Relaxed structures from a DFT study of these cases:
- HfCl4 adsorbed on a full inhibitor layer of (dimethylamino)trimethylsilane (bound by SiMe3(NMe2) + H* → SiC3H9* + C2H7N; 2.5 per nm²) on amorphous Si2N2O with 1.7 NH2, 3.4 OH and 3.4 NH per nm²
- the reaction O-[C3H9Si]* + HfCl4 → O-HfCl3* + [C3H9Si]Cl at a full inhibitor layer of (dimethylamino)trimethylsilane (bound by SiMe3(NMe2) + H* → SiC3H9* + C2H7N; 2.5 per nm²) on amorphous Si2N2O with 1.7 NH2, 3.4 OH and 3.4 NH per nm²
- the reaction O-H* + HfCl4 → O-HfCl3* + HCl at a full inhibitor layer of (dimethylamino)trimethylsilane (bound by SiMe3(NMe2) + H* → SiC3H9* + C2H7N; 2.5 per nm²) on amorphous Si2N2O with 1.7 NH2, 3.4 OH and 3.4 NH per nm²
- HfCl4 adsorbed on a full inhibitor layer of (dimethylamino)trimethylsilane (bound by SiMe3(NMe2) + H* → SiC3H9* + C2H7N; 2.5 per nm²), less one molecule per cell, on amorphous Si2N2O with 1.7 NH2, 3.4 OH and 3.4 NH per nm²
- the reaction O-[C3H9Si]* + HfCl4 → O-HfCl3* + [C3H9Si]Cl at a full inhibitor layer of (dimethylamino)trimethylsilane (bound by SiMe3(NMe2) + H* → SiC3H9* + C2H7N; 2.5 per nm²), less one molecule per cell, on amorphous Si2N2O with 1.7 NH2, 3.4 OH and 3.4 NH per nm²
- the reaction O-H* + HfCl4 → O-HfCl3* + HCl at a full inhibitor layer of (dimethylamino)trimethylsilane (bound by SiMe3(NMe2) + H* → SiC3H9* + C2H7N; 2.5 per nm²), less one molecule per cell, on amorphous Si2N2O with 1.7 NH2, 3.4 OH and 3.4 NH per nm²

They can include metastable forms and reference structures, such as a clean host or a free molecule. Learned potentials proposed many of the starting structures, and made any amorphous part.

A slab (C9Cl4H48HfN38O18Si38), relaxed in r2SCAN+rVV10 with the first 43 atoms held:
156
Lattice="10.922 0 0 0.0679 10.7905 0 0 0 30" pbc="T T F"
H 0.708 9.594 6
H 10.115 7.177 6.79
N 0.896 10.101 6.853
H 7.609 5.787 6.981
H 4.85 7.588 7.139
H 3.106 3.447 7.18
H 0.412 4.178 7.151
H 6.426 8.573 7.281
H 3.903 5.499 7.486
H 7.761 3.693 7.649
O 9.733 1.228 7.785
H 4.053 0.94 7.923
N 7.094 8.241 7.956
Si 10.594 10.637 7.956
N 2.712 3.195 8.079
Si 4.576 6.609 8.206
Si 7.427 6.565 8.23
Si 10.137 7.73 8.165
N 9.49 9.339 8.226
N 7.232 0.273 8.261
Si 1.631 9.395 8.302
H 3.095 9.39 8.338
N 7.762 3.069 8.437
Si 1.142 3.917 8.402
H 6.286 0.528 8.525
Si 8.35 1.501 8.583
N 0.922 7.84 8.628
Si 3.59 1.934 8.909
Si 7.85 9.495 8.861
N 6.018 6.035 9.082
N 8.939 6.819 9.06
N 0.775 10.541 9.269
N 3.588 7.161 9.469
O 0.424 2.97 9.571
N 1.164 5.246 9.554
Si 1.85 6.815 9.665
O 4.874 2.335 9.835
O 2.588 1.441 10.069
Si 8.107 3.356 10.133
N 8.503 1.684 10.305
N 9.365 4.446 10.44
Si 9.002 6.091 10.548
Si 0.161 4.258 10.594
Si 1.447 0.458 10.608
N 7.651 9.654 10.621
Si 6.162 5.472 10.732
N 6.687 3.836 10.95
Si 3.838 7.197 11.174
O 2.445 10.047 11.243
Si 7.763 0.537 11.253
Si 5.559 2.581 11.298
O 10.346 6.605 11.268
N 2.104 7.267 11.339
N 7.529 6.308 11.394
O 4.806 5.922 11.507
N 0.441 1.05 11.915
N 6.28 1.126 11.971
Si 1.786 8.8 12.028
N 0.115 9.118 12.04
O 4.401 8.43 12.068
O 4.611 3.424 12.303
N 0.415 4.002 12.342
Si 7.964 9.21 12.343
Si 10.428 7.641 12.521
N 8.793 10.734 12.539
Si 10.461 10.62 12.685
Si 0.856 2.409 12.925
Si 8.015 6.411 13.031
N 8.839 7.908 12.975
N 2.495 2.272 13.308
Si 5.98 0.204 13.472
N 6.672 9.332 13.486
Si 3.711 3.418 13.633
Si 3.971 9.014 13.578
Si 10.782 5.076 13.706
N 0.385 6.738 13.653
N 2.292 8.729 13.668
N 4.367 10.697 13.701
N 9.012 5.163 13.778
O 3.22 4.837 14.231
Si 3.324 1.152 14.346
N 6.883 6.447 14.29
O 10.714 10.466 14.303
O 0.087 2.107 14.378
O 6.661 1.064 14.692
Si 1.349 7.719 14.713
Si 6.365 8.061 14.725
N 4.439 2.43 14.832
N 4.695 8.142 14.819
Si 7.769 5.111 15.016
O 6.937 3.735 15.076
N 0.627 4.603 15.178
Si 0.447 0.769 15.271
H 4.098 7.476 15.307
N 2.141 0.565 15.396
Si 6.036 2.394 15.433
H 10.684 9.096 15.427
Si 2.242 5.091 15.548
H 0.348 3.709 15.557
N 2.321 6.782 15.758
O 0.382 8.454 15.801
H 2.478 10.613 16.03
H 9.344 6.178 16.225
O 7.007 8.319 16.207
H 5.111 5.817 16.271
H 4.843 10.662 16.4
N 8.457 5.762 16.539
H 8.063 0.246 16.575
H 7.901 6.604 16.743
H 2.103 7.048 16.714
O 10.807 0.599 16.762
O 2.735 4.409 16.928
N 6.023 2.321 17.122
H 4.24 9.22 17.208
Cl 9.314 3.008 17.257
H 5.966 4.696 17.337
C 5.292 5.55 17.315
C 4.947 10.046 17.292
Si 6.651 9.319 17.503
C 8.053 10.503 17.522
H 5.334 1.736 17.565
H 6.898 2.291 17.624
H 8.968 9.922 17.644
H 2.26 9.449 17.654
H 2.713 1.63 17.767
H 5.758 6.395 17.818
Si 3.698 5.05 18.142
H 4.667 10.629 18.175
H 7.943 0.435 18.335
Si 0.595 0.46 18.276
H 1.505 2.769 18.335
H 3.129 7.483 18.409
H 0.823 8.773 18.394
C 1.514 9.609 18.432
C 1.889 1.761 18.471
Hf 9.205 4.949 18.595
Cl 9.865 7.218 18.725
C 2.889 6.547 18.915
H 1.802 6.463 18.988
C 6.538 8.412 19.131
H 4.41 2.924 19.282
H 7.314 7.67 19.309
H 5.563 7.947 19.286
H 2.037 9.576 19.393
H 2.287 1.693 19.485
H 9.631 1.434 19.617
C 3.967 3.879 19.553
C 10.296 0.574 19.678
H 9.765 10.459 19.785
H 3.259 6.647 19.94
H 6.655 9.174 19.91
Cl 0.033 4.282 20.005
Cl 7.365 4.704 19.955
H 3.034 3.702 20.088
H 4.649 4.381 20.244
H 10.887 0.686 20.592

A slab (C9Cl4H48HfN38O18Si38), relaxed in r2SCAN+rVV10 with the first 43 atoms held:
156
Lattice="10.922 0 0 0.0679 10.7905 0 0 0 30" pbc="T T F"
H 0.708 9.594 6
H 10.115 7.177 6.79
N 0.896 10.101 6.853
H 7.609 5.787 6.981
H 4.85 7.588 7.139
H 3.106 3.447 7.18
H 0.412 4.178 7.151
H 6.426 8.573 7.28
H 3.903 5.499 7.486
H 7.761 3.693 7.649
O 9.733 1.228 7.785
H 4.053 0.94 7.923
N 7.094 8.241 7.956
Si 10.594 10.637 7.956
N 2.712 3.195 8.079
Si 4.576 6.609 8.206
Si 7.427 6.565 8.23
Si 10.137 7.73 8.165
N 9.49 9.339 8.226
N 7.232 0.273 8.261
Si 1.631 9.395 8.302
H 3.095 9.39 8.338
N 7.762 3.069 8.437
Si 1.142 3.917 8.402
H 6.286 0.528 8.525
Si 8.35 1.501 8.583
N 0.922 7.84 8.628
Si 3.59 1.934 8.909
Si 7.85 9.495 8.861
N 6.018 6.035 9.082
N 8.939 6.819 9.06
N 0.775 10.541 9.269
N 3.588 7.161 9.469
O 0.424 2.97 9.571
N 1.164 5.246 9.554
Si 1.85 6.815 9.665
O 4.874 2.335 9.835
O 2.588 1.441 10.069
Si 8.107 3.356 10.133
N 8.503 1.684 10.305
N 9.365 4.446 10.44
Si 9.002 6.091 10.548
Si 0.161 4.258 10.594
Si 1.449 0.449 10.611
N 7.657 9.653 10.613
Si 6.163 5.466 10.73
N 6.687 3.83 10.951
Si 3.834 7.175 11.175
Si 7.767 0.535 11.254
Si 5.563 2.574 11.298
O 10.34 6.618 11.28
N 2.1 7.261 11.343
O 2.443 10.039 11.258
N 7.527 6.308 11.387
O 4.795 5.893 11.497
N 0.431 1.038 11.915
N 6.276 1.114 11.97
O 4.408 8.386 12.089
Si 1.799 8.789 12.053
N 0.131 9.12 12.112
O 4.612 3.401 12.311
N 0.426 4.021 12.328
Si 7.963 9.197 12.324
N 8.789 10.723 12.541
Si 10.425 7.637 12.551
Si 10.452 10.624 12.722
Si 0.85 2.423 12.881
Si 8.015 6.398 13.028
N 8.83 7.903 12.981
N 2.48 2.25 13.28
Si 5.959 0.166 13.45
N 6.65 9.305 13.435
Si 3.697 3.385 13.625
Si 4.003 8.971 13.604
Si 10.764 5.072 13.717
N 0.378 6.74 13.693
N 2.326 8.685 13.688
N 4.347 10.664 13.693
N 9.01 5.155 13.759
O 3.218 4.802 14.237
Si 3.287 1.113 14.319
O 0.047 2.157 14.31
N 6.865 6.4 14.263
O 10.646 10.51 14.373
O 6.61 0.993 14.709
Si 1.384 7.691 14.739
Si 6.419 8.03 14.691
N 4.382 2.384 14.839
O 6.833 3.655 14.777
N 4.748 8.151 14.881
Si 7.723 5.004 14.958
Si 0.409 0.872 15.248
N 0.627 4.575 15.166
H 4.181 7.42 15.307
N 2.083 0.538 15.353
Si 6 2.375 15.351
Si 2.232 5.041 15.542
H 10.806 9.135 15.454
H 0.263 3.762 15.637
N 2.351 6.728 15.772
O 0.517 8.519 15.861
H 2.347 10.483 15.875
O 7.226 8.335 16.062
H 7.937 0.385 16.424
N 8.262 5.048 16.559
H 2.135 7.006 16.722
O 10.787 1.008 16.754
H 4.977 10.298 16.756
O 2.687 4.314 16.926
H 8.748 5.863 16.9
N 6.092 2.441 17.062
H 9.202 10.198 17.241
H 7.684 4.627 17.271
H 4.797 6.594 17.339
C 8.199 10.606 17.331
H 5.323 1.992 17.541
H 6.956 2.134 17.487
Si 7.041 9.178 17.463
C 5.268 9.731 17.645
H 4.571 8.897 17.744
H 2.788 1.589 17.796
H 5.553 5.076 17.845
C 4.811 5.831 18.119
H 2.633 10.647 18.092
H 8.124 0.48 18.198
Si 0.403 1.02 18.327
C 2.261 0.857 18.408
Si 3.172 4.998 18.364
H 0.19 3.481 18.489
H 5.149 10.383 18.512
H 0.872 5.972 18.563
H 2.079 7.255 18.71
H 10.873 9.424 18.73
H 8.684 7.885 18.758
H 7.094 7.117 18.866
C 7.612 8.076 18.86
C 10.713 2.627 19.043
H 9.622 2.677 18.98
C 1.862 6.212 18.962
H 5.128 6.307 19.05
C 10.76 10.349 19.304
H 4.125 2.956 19.419
H 2.572 0.973 19.451
H 9.721 10.426 19.621
C 3.381 3.708 19.684
H 7.461 8.55 19.835
H 2.449 3.203 19.933
H 0.068 2.739 20.094
H 1.79 6.169 20.052
H 0.458 10.251 20.202
H 3.734 4.217 20.587
Cl 6.225 0.927 20.666
Cl 4.049 8.644 20.861
Hf 4.735 10.566 21.923
Cl 2.836 1.098 22.373
Cl 5.711 9.98 23.918

A slab (C9H48N38O18Si38), relaxed in r2SCAN+rVV10 with the first 43 atoms held:
151
Lattice="10.922 0 0 0.0679 10.7905 0 0 0 27.5" pbc="T T F"
H 0.708 9.594 6
H 10.115 7.177 6.79
N 0.896 10.101 6.853
H 7.609 5.787 6.981
H 4.85 7.588 7.139
H 3.106 3.447 7.18
H 0.412 4.178 7.151
H 6.426 8.573 7.28
H 3.903 5.499 7.486
H 7.761 3.693 7.649
O 9.733 1.228 7.785
H 4.053 0.94 7.923
N 7.094 8.241 7.956
Si 10.594 10.637 7.956
N 2.712 3.195 8.079
Si 4.576 6.609 8.206
Si 7.427 6.565 8.23
Si 10.137 7.73 8.165
N 9.49 9.339 8.226
N 7.232 0.273 8.261
Si 1.631 9.395 8.302
H 3.095 9.39 8.338
N 7.762 3.069 8.437
Si 1.142 3.917 8.402
H 6.286 0.528 8.525
Si 8.35 1.501 8.583
N 0.922 7.84 8.628
Si 3.59 1.934 8.909
Si 7.85 9.495 8.861
N 6.018 6.035 9.082
N 8.939 6.819 9.06
N 0.775 10.541 9.269
N 3.588 7.161 9.469
O 0.424 2.97 9.571
N 1.164 5.246 9.554
Si 1.85 6.815 9.665
O 4.874 2.335 9.835
O 2.588 1.441 10.069
Si 8.107 3.356 10.133
N 8.503 1.684 10.305
N 9.365 4.446 10.44
Si 9.002 6.091 10.548
Si 0.161 4.258 10.594
Si 1.45 0.448 10.611
N 7.655 9.653 10.613
Si 6.163 5.465 10.729
N 6.687 3.829 10.95
Si 3.834 7.173 11.177
Si 7.766 0.534 11.253
Si 5.562 2.574 11.299
O 10.34 6.617 11.28
N 2.101 7.261 11.343
O 2.445 10.038 11.258
N 7.526 6.307 11.388
O 4.794 5.889 11.496
N 0.432 1.037 11.913
N 6.275 1.112 11.968
O 4.412 8.377 12.098
Si 1.801 8.789 12.054
N 0.132 9.119 12.11
O 4.619 3.4 12.319
N 0.427 4.021 12.328
Si 7.962 9.197 12.325
Si 10.425 7.637 12.549
N 8.789 10.723 12.538
Si 10.452 10.623 12.719
Si 0.852 2.423 12.879
Si 8.011 6.4 13.029
N 8.831 7.903 12.979
N 2.482 2.251 13.278
N 6.653 9.307 13.442
Si 5.96 0.168 13.451
Si 3.699 3.384 13.631
Si 4.006 8.971 13.609
Si 10.764 5.071 13.714
N 0.377 6.739 13.691
N 2.328 8.683 13.69
N 4.349 10.664 13.691
N 9.008 5.154 13.755
O 3.218 4.799 14.245
Si 3.286 1.11 14.317
O 0.045 2.156 14.306
N 6.868 6.406 14.271
O 10.639 10.509 14.369
O 6.616 1.001 14.704
Si 1.383 7.69 14.738
Si 6.422 8.038 14.703
N 4.38 2.378 14.844
O 6.819 3.673 14.811
N 4.75 8.167 14.9
Si 7.732 5.009 14.963
Si 0.405 0.869 15.242
N 0.623 4.575 15.167
N 2.077 0.529 15.34
H 4.183 7.437 15.327
Si 5.998 2.374 15.359
Si 2.228 5.04 15.547
H 10.796 9.129 15.454
H 0.258 3.76 15.633
N 2.348 6.727 15.773
H 2.336 10.465 15.848
O 0.509 8.515 15.859
O 7.229 8.338 16.073
H 7.827 0.36 16.528
N 8.328 5.052 16.547
O 10.783 1.008 16.747
H 2.129 7.004 16.724
H 8.908 5.832 16.823
O 2.676 4.318 16.936
N 6.097 2.421 17.069
H 4.951 10.155 17.134
H 4.923 6.473 17.22
H 7.725 4.762 17.302
H 9.201 10.252 17.261
C 8.174 10.577 17.41
H 7.01 2.246 17.466
Si 7.12 9.071 17.539
H 5.422 1.843 17.554
H 5.595 4.913 17.722
H 2.796 1.652 17.757
C 5.352 9.526 17.933
C 4.926 5.726 18.015
H 4.694 8.659 18.025
H 2.684 10.7 18.025
H 8.083 0.429 18.293
Si 0.435 1.019 18.309
Si 3.258 4.985 18.345
C 2.294 0.897 18.362
H 0.21 3.47 18.496
H 2.193 7.275 18.634
H 8.911 7.751 18.586
H 10.974 9.41 18.679
H 1.007 5.976 18.809
H 7.356 6.94 18.815
C 7.852 7.911 18.807
H 5.32 6.195 18.92
H 5.3 10.09 18.869
C 10.729 2.613 19.041
H 9.64 2.661 18.965
C 2.044 6.26 19.011
C 10.843 10.319 19.274
H 2.621 0.997 19.4
H 4.159 2.914 19.386
H 9.807 10.359 19.605
C 3.459 3.699 19.671
H 7.791 8.332 19.814
H 2.515 3.237 19.957
H 0.075 2.719 20.095
H 2.155 6.319 20.097
H 0.555 10.221 20.16
H 3.865 4.202 20.554

A slab (C9H48N38O18Si38), relaxed in r2SCAN+rVV10 with the first 43 atoms held:
151
Lattice="10.922 0 0 0.0679 10.7905 0 0 0 27.5" pbc="T T F"
H 0.708 9.594 6
H 10.115 7.177 6.79
N 0.896 10.101 6.853
H 7.609 5.787 6.981
H 4.85 7.588 7.139
H 3.106 3.447 7.18
H 0.412 4.178 7.151
H 6.426 8.573 7.28
H 3.903 5.499 7.486
H 7.761 3.693 7.649
O 9.733 1.228 7.785
H 4.053 0.94 7.923
N 7.094 8.241 7.956
Si 10.594 10.637 7.956
N 2.712 3.195 8.079
Si 4.576 6.609 8.206
Si 7.427 6.565 8.23
Si 10.137 7.73 8.165
N 9.49 9.339 8.226
N 7.232 0.273 8.261
Si 1.631 9.395 8.302
H 3.095 9.39 8.338
N 7.762 3.069 8.437
Si 1.142 3.917 8.402
H 6.286 0.528 8.525
Si 8.35 1.501 8.583
N 0.922 7.84 8.628
Si 3.59 1.934 8.909
Si 7.85 9.495 8.861
N 6.018 6.035 9.082
N 8.939 6.819 9.06
N 0.775 10.541 9.269
N 3.588 7.161 9.469
O 0.424 2.97 9.571
N 1.164 5.246 9.554
Si 1.85 6.815 9.665
O 4.874 2.335 9.835
O 2.588 1.441 10.069
Si 8.107 3.356 10.133
N 8.503 1.684 10.305
N 9.365 4.446 10.44
Si 9.002 6.091 10.548
Si 0.161 4.258 10.594
Si 1.45 0.448 10.611
N 7.659 9.651 10.614
Si 6.162 5.465 10.73
N 6.687 3.829 10.95
Si 3.834 7.174 11.177
Si 7.767 0.533 11.252
Si 5.563 2.573 11.298
O 10.339 6.62 11.278
N 2.099 7.262 11.343
O 2.444 10.038 11.257
N 7.526 6.308 11.387
O 4.793 5.89 11.496
N 0.434 1.039 11.913
N 6.272 1.107 11.96
O 4.408 8.381 12.096
Si 1.799 8.79 12.055
N 0.131 9.123 12.117
O 4.621 3.398 12.321
N 0.433 4.022 12.324
Si 7.963 9.199 12.328
Si 10.426 7.639 12.55
N 8.789 10.724 12.54
Si 10.453 10.628 12.726
Si 0.859 2.424 12.876
Si 8.011 6.4 13.027
N 8.831 7.903 12.98
N 2.487 2.25 13.283
Si 5.955 0.164 13.443
N 6.651 9.304 13.442
Si 3.707 3.382 13.636
Si 4 8.97 13.609
N 9.011 5.15 13.748
Si 10.767 5.071 13.709
N 0.378 6.739 13.689
N 2.323 8.684 13.69
N 4.346 10.662 13.693
O 3.218 4.8 14.24
Si 3.29 1.111 14.325
O 0.049 2.165 14.299
N 6.87 6.406 14.269
O 10.643 10.523 14.377
O 6.617 1.003 14.685
Si 1.379 7.692 14.739
Si 6.415 8.032 14.703
N 4.391 2.374 14.85
O 6.802 3.699 14.831
N 4.743 8.157 14.891
Si 7.744 5.018 14.964
Si 0.407 0.887 15.249
N 0.617 4.58 15.167
H 4.179 7.43 15.326
N 2.079 0.54 15.352
Si 6.014 2.371 15.36
Si 2.225 5.041 15.539
H 10.794 9.134 15.454
H 0.275 3.739 15.605
N 2.341 6.727 15.777
O 0.501 8.514 15.856
H 2.34 10.495 15.889
O 7.198 8.318 16.089
H 8.012 0.285 16.315
N 8.375 5.071 16.54
H 9.101 5.756 16.706
H 2.108 6.992 16.727
O 10.788 1.064 16.75
O 2.677 4.311 16.919
H 5.461 5.017 16.881
H 4.972 10.32 16.981
N 6.177 2.4 17.061
H 9.27 10.156 17.218
H 7.722 5.066 17.311
H 5.008 6.676 17.309
C 8.267 10.576 17.265
H 7.122 2.547 17.391
Si 7.105 9.169 17.492
H 5.78 1.619 17.565
C 5.079 5.654 17.681
H 2.849 1.551 17.765
C 5.348 9.724 17.817
H 4.663 8.882 17.941
H 8.19 0.528 18.063
H 2.548 10.643 18.1
Si 3.45 4.952 18.246
Si 0.427 1.192 18.312
H 0.455 3.662 18.265
C 2.263 0.882 18.395
H 5.805 5.635 18.497
H 8.724 7.71 18.638
H 2.584 7.288 18.668
H 5.29 10.331 18.727
H 9.798 3.055 18.761
C 10.875 2.904 18.873
H 1.304 6.082 18.866
C 7.724 8.082 18.88
C 2.368 6.279 19.029
H 10.771 9.688 18.986
H 7.077 7.226 19.07
H 4.363 2.838 19.172
H 2.597 0.989 19.43
C 10.681 10.682 19.432
C 3.738 3.652 19.539
H 9.568 0.048 19.696
H 7.806 8.652 19.809
H 0.212 3.078 19.92
H 2.805 3.236 19.92
H 2.526 6.296 20.11
H 4.258 4.126 20.377
H 0.341 10.675 20.359

A slab (C9H48N38O18Si38), relaxed in r2SCAN+rVV10 with the first 43 atoms held:
151
Lattice="10.922 0 0 0.0679 10.7905 0 0 0 27.5" pbc="T T F"
H 0.708 9.594 6
H 10.115 7.177 6.79
N 0.896 10.101 6.853
H 7.609 5.787 6.981
H 4.85 7.588 7.139
H 3.106 3.447 7.18
H 0.412 4.178 7.151
H 6.426 8.573 7.28
H 3.903 5.499 7.486
H 7.761 3.693 7.649
O 9.733 1.228 7.785
H 4.053 0.94 7.923
N 7.094 8.241 7.956
Si 10.594 10.637 7.956
N 2.712 3.195 8.079
Si 4.576 6.609 8.206
Si 7.427 6.565 8.23
Si 10.137 7.73 8.165
N 9.49 9.339 8.226
N 7.232 0.273 8.261
Si 1.631 9.395 8.302
H 3.095 9.39 8.338
N 7.762 3.069 8.437
Si 1.142 3.917 8.402
H 6.286 0.528 8.525
Si 8.35 1.501 8.583
N 0.922 7.84 8.628
Si 3.59 1.934 8.909
Si 7.85 9.495 8.861
N 6.018 6.035 9.082
N 8.939 6.819 9.06
N 0.775 10.541 9.269
N 3.588 7.161 9.469
O 0.424 2.97 9.571
N 1.164 5.246 9.554
Si 1.85 6.815 9.665
O 4.874 2.335 9.835
O 2.588 1.441 10.069
Si 8.107 3.356 10.133
N 8.503 1.684 10.305
N 9.365 4.446 10.44
Si 9.002 6.091 10.548
Si 0.161 4.258 10.594
Si 1.454 0.445 10.609
N 7.653 9.656 10.619
Si 6.16 5.465 10.729
N 6.684 3.826 10.956
Si 3.836 7.181 11.182
Si 7.764 0.536 11.259
Si 5.559 2.564 11.301
O 10.341 6.624 11.272
N 2.102 7.267 11.344
O 2.453 10.042 11.261
N 7.52 6.32 11.375
O 4.795 5.895 11.5
N 0.442 1.044 11.905
N 6.259 1.097 11.978
O 4.398 8.387 12.118
Si 1.808 8.794 12.06
N 0.139 9.13 12.107
O 4.587 3.372 12.306
N 0.459 4.021 12.31
Si 7.958 9.205 12.335
Si 10.43 7.649 12.54
N 8.793 10.728 12.544
Si 10.46 10.633 12.717
Si 0.868 2.422 12.872
Si 8.013 6.418 13.01
N 8.836 7.915 12.973
N 2.476 2.228 13.362
Si 5.94 0.146 13.468
N 6.645 9.288 13.46
Si 3.716 3.358 13.647
Si 3.997 8.964 13.643
N 9.015 5.149 13.665
Si 10.761 5.08 13.665
N 0.38 6.746 13.678
N 2.319 8.691 13.703
N 4.327 10.662 13.781
O 3.205 4.79 14.204
O 10.924 2.183 14.264
N 6.899 6.396 14.277
Si 3.27 1.117 14.442
O 10.685 10.525 14.363
O 6.773 3.68 14.636
O 6.662 0.954 14.696
Si 1.379 7.688 14.741
Si 6.42 8.011 14.734
N 4.428 2.381 14.882
Si 7.756 4.957 14.88
N 4.745 8.131 14.912
N 0.574 4.591 15.138
Si 0.326 0.938 15.264
Si 6.09 2.352 15.303
H 4.182 7.401 15.343
N 2.016 0.658 15.524
H 0.28 3.703 15.513
Si 2.192 5.027 15.487
H 10.819 9.144 15.456
N 2.33 6.701 15.776
O 0.511 8.509 15.857
O 7.198 8.282 16.123
H 2.253 10.655 16.134
H 5.222 4.864 16.195
N 8.366 4.896 16.456
H 9.302 5.239 16.614
O 10.459 1.155 16.651
H 2.1 6.945 16.733
O 2.606 4.211 16.818
N 6.556 2.329 16.948
H 8.164 4.044 16.966
H 5.037 6.326 17.138
C 5.16 5.243 17.217
H 6.886 1.445 17.301
H 9.41 9.904 17.28
H 5.847 10.593 17.266
H 6.002 2.791 17.649
H 9.681 8.212 17.642
H 6.117 5.071 17.702
Si 7.317 8.632 17.72
C 9.1 9.091 17.936
H 1.032 3.535 18.035
Si 3.666 4.517 18.048
C 5.98 9.891 18.091
H 4.04 2.066 18.245
H 5.035 9.349 18.192
Si 10.576 1.472 18.278
H 10.25 3.917 18.292
H 1.923 0.566 18.588
C 0.138 3.241 18.577
H 7.64 6.347 18.652
H 0.788 10.062 18.668
H 8.289 0.507 18.808
H 2.881 6.759 18.832
C 3.912 2.898 18.941
C 7.067 7.232 18.935
C 0.932 0.301 18.966
H 8.361 2.263 18.984
H 9.365 9.337 18.965
H 6.132 10.452 19.017
C 8.917 1.333 19.128
H 6.027 6.946 19.092
C 2.947 5.752 19.253
H 3.027 2.687 19.548
H 4.77 2.92 19.62
H 0.315 3.383 19.648
H 1.952 5.455 19.591
H 7.456 7.59 19.894
H 0.973 0.339 20.058
H 3.589 5.82 20.137
H 9.088 1.22 20.203

A slab (C9Cl3H47HfN38O18Si38), relaxed in r2SCAN+rVV10 with the first 43 atoms held:
154
Lattice="10.922 0 0 0.0679 10.7905 0 0 0 30" pbc="T T F"
H 0.708 9.594 6
H 10.115 7.177 6.79
N 0.896 10.101 6.853
H 7.609 5.787 6.981
H 4.85 7.588 7.139
H 3.106 3.447 7.18
H 0.412 4.178 7.151
H 6.426 8.573 7.281
H 3.903 5.499 7.486
H 7.761 3.693 7.649
O 9.733 1.228 7.785
H 4.053 0.94 7.923
N 7.094 8.241 7.956
Si 10.594 10.637 7.956
N 2.712 3.195 8.079
Si 4.576 6.609 8.206
Si 7.427 6.565 8.23
Si 10.137 7.73 8.165
N 9.49 9.339 8.226
N 7.232 0.273 8.261
Si 1.631 9.395 8.302
H 3.095 9.39 8.338
N 7.762 3.069 8.437
Si 1.142 3.917 8.402
H 6.286 0.528 8.525
Si 8.35 1.501 8.583
N 0.922 7.84 8.628
Si 3.59 1.934 8.909
Si 7.85 9.495 8.861
N 6.018 6.035 9.082
N 8.939 6.819 9.06
N 0.775 10.541 9.269
N 3.588 7.161 9.469
O 0.424 2.97 9.571
N 1.164 5.246 9.554
Si 1.85 6.815 9.665
O 4.874 2.335 9.835
O 2.588 1.441 10.069
Si 8.107 3.356 10.133
N 8.503 1.684 10.305
N 9.365 4.446 10.44
Si 9.002 6.091 10.548
Si 0.161 4.258 10.594
Si 1.437 0.463 10.616
N 7.665 9.653 10.612
Si 6.163 5.467 10.733
N 6.684 3.827 10.956
Si 3.829 7.189 11.168
Si 7.768 0.534 11.259
Si 5.559 2.564 11.294
O 10.337 6.623 11.287
N 2.094 7.27 11.342
O 2.438 10.055 11.262
N 7.53 6.308 11.378
O 4.802 5.918 11.51
N 0.432 1.055 11.927
N 6.245 1.085 11.955
Si 1.784 8.804 12.041
O 4.375 8.424 12.066
N 0.122 9.139 12.114
O 4.585 3.384 12.287
N 0.452 4.028 12.335
Si 7.972 9.201 12.319
Si 10.421 7.657 12.549
N 8.792 10.726 12.545
Si 10.46 10.644 12.768
Si 0.857 2.423 12.915
Si 8.041 6.398 13.009
N 8.83 7.909 12.98
Si 5.942 0.126 13.438
N 2.484 2.226 13.354
N 6.636 9.278 13.405
Si 3.738 3.339 13.642
Si 3.975 8.956 13.599
Si 10.785 5.078 13.719
N 0.361 6.759 13.703
N 2.3 8.703 13.686
N 9.029 5.157 13.753
N 4.342 10.618 13.825
N 6.863 6.389 14.208
O 0.02 2.199 14.329
O 3.314 4.781 14.266
Si 3.267 1.103 14.442
O 10.692 10.543 14.395
H 4.5 6.956 14.454
O 6.698 0.929 14.638
O 6.786 3.652 14.567
Si 6.409 8.004 14.65
Si 1.365 7.708 14.714
N 4.698 7.915 14.749
N 4.453 2.341 14.841
Si 7.67 4.978 14.888
Si 6.115 2.323 15.24
N 0.692 4.617 15.175
Si 0.33 0.925 15.335
N 2.03 0.666 15.52
H 0.342 3.781 15.619
Si 2.314 4.996 15.566
N 2.368 6.717 15.783
H 3.34 7.059 15.801
O 0.629 8.447 15.967
O 7.092 8.322 16.053
H 2.256 0.064 16.306
N 7.965 5.037 16.532
O 10.589 1.17 16.791
N 6.569 2.269 16.862
O 2.828 4.303 16.915
H 8.44 5.791 16.999
H 9.552 8.92 17.047
H 8.882 10.517 16.973
H 7.845 4.203 17.088
H 5.555 10.574 17.062
H 6.871 1.371 17.199
H 9.984 4.113 17.351
H 4.151 1.576 17.469
H 6.049 2.749 17.575
Hf 1.502 7.779 17.605
Si 7.229 8.839 17.611
C 8.9 9.614 17.579
H 2.469 1.603 17.948
H 0.723 3.939 17.897
H 5.735 4.768 17.891
C 5.785 9.965 17.939
C 10.616 3.676 18.122
C 3.464 1.936 18.231
H 4.902 9.363 18.158
Si 10.306 1.864 18.294
Si 3.446 3.774 18.38
Cl 2.059 9.882 18.399
Cl 3.587 7.054 18.521
H 9.342 9.833 18.551
H 7.973 2.626 18.726
C 5.176 4.391 18.749
H 6.289 6.818 18.661
H 7.999 0.863 18.822
C 7.157 7.448 18.839
H 5.934 10.634 18.791
H 8.05 6.824 18.858
C 8.571 1.766 19.013
Cl 10.76 6.911 18.982
H 10.359 4.159 19.067
H 3.725 1.459 19.179
H 5.751 3.585 19.22
H 5.131 5.194 19.481
H 1.427 1.228 19.716
C 0.346 1.206 19.758
H 1.947 5.198 19.833
H 7.047 7.88 19.84
C 2.403 4.212 19.866
H 0.034 0.196 20.029
H 8.716 1.82 20.095
H 1.622 3.479 20.054
H 0.032 1.864 20.575
H 3.079 4.2 20.728
